Relaxed crystal structures

SrPr2O4 (Pnma), relaxed in r2SCAN:
{"group": "Pnma", "cell": {"a": 10.14, "b": 3.631, "c": 12.338}, "sites": [["Sr", "4c", 0.2598, 0.25, 0.1483], ["Pr", "4c", 0.0616, 0.25, 0.881], ["Pr", "4c", 0.1021, 0.25, 0.394], ["O", "4c", 0.0135, 0.25, 0.2141], ["O", "4c", 0.0618, 0.25, 0.5853], ["O", "4c", 0.2728, 0.25, 0.8072], ["O", "4c", 0.3523, 0.25, 0.5087]]}

NaPrO2 (I41/amd), relaxed in r2SCAN:
{"group": "I4_1/amd", "origin": 2, "cell": {"a": 4.779, "c": 11.102}, "sites": [["Na", "4a", 0, 0.75, 0.125], ["Pr", "4b", 0, 0.25, 0.375], ["O", "8e", 0, 0.25, 0.1557]]}

Pr3ErO6 (R-3), relaxed in r2SCAN:
{"group": "R-3", "cell": {"a": 10.022, "c": 11.625}, "sites": [["Pr", "18f", 0.039, 0.2663, 0.2082], ["Er", "3a", 0, 0, 0], ["Er", "3b", 0, 0, 0.5], ["O", "18f", 0.0274, 0.1843, 0.8781], ["O", "18f", 0.0285, 0.2109, 0.4054]]}

Pr3ErO6 (Ia-3), relaxed in r2SCAN:
{"group": "Ia-3", "cell": {"a": 11.051}, "sites": [["Er", "8b", 0.25, 0.25, 0.25], ["Pr", "24d", 0.9671, 0, 0.25], ["O", "48e", 0.3852, 0.1556, 0.3758]]}

Pr2PdO4 (Cmce), relaxed in r2SCAN:
{"group": "Cmce", "cell": {"a": 12.708, "b": 5.706, "c": 5.703}, "sites": [["Pr", "8d", 0.3461, 0, 0], ["Pd", "4a", 0, 0, 0], ["O", "8e", 0.25, 0.2409, 0.25], ["O", "8f", 0, 0.1984, 0.6984]]}

Pr2PtO4 (Cmce), relaxed in r2SCAN:
{"group": "Cmce", "cell": {"a": 12.939, "b": 5.686, "c": 5.683}, "sites": [["Pr", "8d", 0.3443, 0, 0], ["Pt", "4a", 0, 0, 0], ["O", "8e", 0.25, 0.2412, 0.25], ["O", "8f", 0, 0.1892, 0.6892]]}

Pr2PdO4 (Cmce), relaxed in r2SCANh:
{"group": "Cmce", "cell": {"a": 12.689, "b": 5.698, "c": 5.695}, "sites": [["Pr", "8d", 0.3465, 0, 0], ["Pd", "4a", 0, 0, 0], ["O", "8e", 0.25, 0.2411, 0.25], ["O", "8f", 0, 0.2005, 0.7005]]}

Pr2Pa2O7 (Fd-3m), relaxed in r2SCAN:
{"group": "Fd-3m", "origin": 2, "cell": {"a": 11.05}, "sites": [["Pr", "16c", 0, 0, 0], ["Pa", "16d", 0.5, 0.5, 0.5], ["O", "8a", 0.125, 0.125, 0.125], ["O", "48f", 0.3981, 0.125, 0.125]]}

PrPd3O4 (Pm-3n), relaxed in r2SCAN:
{"group": "Pm-3n", "cell": {"a": 5.893}, "sites": [["Pr", "2a", 0, 0, 0], ["Pd", "6c", 0.25, 0, 0.5], ["O", "8e", 0.25, 0.25, 0.25]]}
